Relaxed crystal structures

Ba3P2S8 (P21/c), relaxed in r2SCAN+rVV10:
{"group": "P2_1/c", "cell": {"a": 17.304, "b": 6.592, "c": 11.683, "beta": 90.25}, "sites": [["Ba", "4e", 0.0731, 0.009, 0.341], ["Ba", "4e", 0.2517, 0.0487, 0.0226], ["Ba", "4e", 0.427, 0.5121, 0.1698], ["P", "4e", 0.1398, 0.5357, 0.1613], ["P", "4e", 0.3607, 0.0181, 0.3291], ["S", "4e", 0.0791, 0.7261, 0.5939], ["S", "4e", 0.0918, 0.2263, 0.5969], ["S", "4e", 0.1188, 0.5341, 0.333], ["S", "4e", 0.2502, 0.5628, 0.1058], ["S", "4e", 0.2499, 0.1077, 0.3021], ["S", "4e", 0.3822, 0.7467, 0.4059], ["S", "4e", 0.4147, 0.0099, 0.1729], ["S", "4e", 0.415, 0.2365, 0.4246]]}

Ba2PN3 (Cmce), relaxed in r2SCAN+rVV10:
{"group": "Cmce", "cell": {"a": 5.5, "b": 11.473, "c": 12.557}, "sites": [["Ba", "8f", 0, 0.6395, 0.0755], ["Ba", "8f", 0, 0.9465, 0.1417], ["P", "8f", 0, 0.7585, 0.3268], ["N", "8f", 0, 0.8983, 0.3507], ["N", "8f", 0, 0.6746, 0.4306], ["N", "8e", 0.25, 0.7209, 0.25]]}

Ba4P6N12S (I-43m), relaxed in r2SCAN+rVV10:
{"group": "I-43m", "cell": {"a": 8.995}, "sites": [["Ba", "8c", 0.1865, 0.1865, 0.1865], ["P", "12d", 0.25, 0.5, 0], ["N", "24g", 0.1503, 0.1503, 0.4843], ["S", "2a", 0, 0, 0]]}

Ba2GeP2N6 (C2221), relaxed in r2SCAN+rVV10:
{"group": "C222_1", "cell": {"a": 6.375, "b": 9.1, "c": 10.486}, "sites": [["Ba", "8c", 0.6005, 0.181, 0.0815], ["Ge", "4b", 0, 0.3171, 0.25], ["P", "8c", 0.1424, 0.0211, 0.1394], ["N", "8c", 0.3642, 0.9284, 0.1292], ["N", "8c", 0.1878, 0.1959, 0.164], ["N", "4a", 0.0164, 0, 0], ["N", "4b", 0, 0.9463, 0.25]]}

BaGe2PN5 (P212121), relaxed in r2SCAN+rVV10:
{"group": "P2_12_12_1", "cell": {"a": 8.048, "b": 11.683, "c": 5.07}, "sites": [["Ba", "4a", 0.444, 0.1647, 0.5176], ["Ge", "4a", 0.2975, 0.4101, 0.0149], ["Ge", "4a", 0.5413, 0.4565, 0.4784], ["P", "4a", 0.6679, 0.3429, -0.005], ["N", "4a", 0.345, 0.5014, 0.3119], ["N", "4a", 0.5009, 0.4024, 0.8261], ["N", "4a", 0.6113, 0.3321, 0.2984], ["N", "4a", 0.2032, 0.2811, 0.1379], ["N", "4a", 0.6715, 0.5791, 0.4549]]}

BaSnGePN5 (P212121), relaxed in r2SCAN+rVV10:
{"group": "P2_12_12_1", "cell": {"a": 8.371, "b": 12.059, "c": 5.152}, "sites": [["Ba", "4a", 0.4381, 0.1699, 0.5176], ["Sn", "4a", 0.3009, 0.4025, 0.0106], ["Ge", "4a", 0.5497, 0.4587, 0.4586], ["P", "4a", 0.667, 0.3494, 0.9722], ["N", "4a", 0.3626, 0.5083, 0.305], ["N", "4a", 0.513, 0.4081, 0.7987], ["N", "4a", 0.6038, 0.336, 0.2689], ["N", "4a", 0.1976, 0.2694, 0.1686], ["N", "4a", 0.674, 0.5785, 0.4468]]}

BaGaP2N5 (P212121), relaxed in r2SCAN+rVV10:
{"group": "P2_12_12_1", "cell": {"a": 7.879, "b": 11.985, "c": 4.853}, "sites": [["Ba", "4a", 0.4743, 0.1687, 0.5009], ["Ga", "4a", 0.3005, 0.408, 0.0236], ["P", "4a", 0.5391, 0.4587, 0.4899], ["P", "4a", 0.6805, 0.355, 1.0002], ["N", "4a", 0.3532, 0.4866, 0.3619], ["N", "4a", 0.5176, 0.4146, 0.8173], ["N", "4a", 0.62, 0.3549, 0.321], ["N", "4a", 0.2166, 0.2669, 0.1088], ["N", "4a", 0.6507, 0.5698, 0.4722]]}

BaInP2N5 (P212121), relaxed in r2SCAN+rVV10:
{"group": "P2_12_12_1", "cell": {"a": 8.333, "b": 12.255, "c": 4.899}, "sites": [["Ba", "4a", 0.4567, 0.1732, 0.5125], ["In", "4a", 0.3016, 0.4003, 0.0049], ["P", "4a", 0.5478, 0.4618, 0.4609], ["P", "4a", 0.6766, 0.3613, 0.9703], ["N", "4a", 0.3754, 0.4976, 0.3392], ["N", "4a", 0.5264, 0.4191, 0.7836], ["N", "4a", 0.6134, 0.3565, 0.2863], ["N", "4a", 0.2098, 0.2565, 0.1535], ["N", "4a", 0.6624, 0.5665, 0.4496]]}

Ba2Ga2GeP2N8 (Pmn21), relaxed in r2SCAN+rVV10:
{"group": "Pmn2_1", "cell": {"a": 5.931, "b": 7.018, "c": 9.705}, "sites": [["Ba", "2a", 0, 0.8391, 0], ["Ba", "2a", 0, 0.8882, 0.3698], ["Ga", "4b", 0.2497, 0.6816, 0.681], ["P", "2a", 0, 0.0709, 0.6712], ["P", "2a", 0, 0.4298, 0.4581], ["Ge", "2a", 0, 0.4054, 0.8884], ["N", "2a", 0, 0.2245, 0.5357], ["N", "4b", 0.2304, 0.9491, 0.6529], ["N", "4b", 0.2652, 0.4425, -0.0004], ["N", "2a", 0, 0.6039, 0.7779], ["N", "2a", 0, 0.1649, 0.8266], ["N", "2a", 0, 0.4072, 0.2892]]}

BaSi2PN5 (P212121), relaxed in r2SCAN+rVV10:
{"group": "P2_12_12_1", "cell": {"a": 7.735, "b": 11.507, "c": 4.91}, "sites": [["Ba", "4a", 0.4559, 0.1625, 0.5072], ["Si", "4a", 0.2992, 0.4134, 0.0233], ["Si", "4a", 0.5343, 0.4569, 0.4929], ["P", "4a", 0.6721, 0.3454, 0.01], ["N", "4a", 0.3355, 0.4925, 0.3341], ["N", "4a", 0.4966, 0.4059, 0.8333], ["N", "4a", 0.6116, 0.3418, 0.3212], ["N", "4a", 0.212, 0.2832, 0.1046], ["N", "4a", 0.6629, 0.5733, 0.4734]]}

BaGe2PN5 (Pna21), relaxed in r2SCAN+rVV10:
{"group": "Pna2_1", "cell": {"a": 7.883, "b": 11.945, "c": 5.058}, "sites": [["Ba", "4a", 0.2273, 0.1634, 0.5], ["Ge", "4a", 0.0521, 0.4112, -0.0117], ["Ge", "4a", 0.2926, 0.4547, 0.4905], ["P", "4a", 0.4358, 0.3453, 0.012], ["N", "4a", 0.0721, 0.4685, 0.34], ["N", "4a", 0.2726, 0.4136, 0.8488], ["N", "4a", 0.3855, 0.3392, 0.3201], ["N", "4a", 0.9541, 0.2807, 0.8985], ["N", "4a", 0.3919, 0.5879, 0.4586]]}

BaGe2PN5 (P212121), relaxed in r2SCAN+rVV10:
{"group": "P2_12_12_1", "cell": {"a": 10.391, "b": 9.364, "c": 4.992}, "sites": [["Ba", "4a", 0.2122, 0.3626, 0.5524], ["Ge", "4a", 0.2235, 0.1001, 0.0607], ["Ge", "4a", 0.0369, 0.0786, 0.5444], ["P", "4a", 0.976, 0.2643, 0.0607], ["N", "4a", 0.2049, 0.0623, 0.4228], ["N", "4a", 0.0643, 0.136, 0.904], ["N", "4a", 0.983, 0.2385, 0.3813], ["N", "4a", 0.3282, 0.257, 1.0422], ["N", "4a", 0.9474, 0.9152, 0.5069]]}
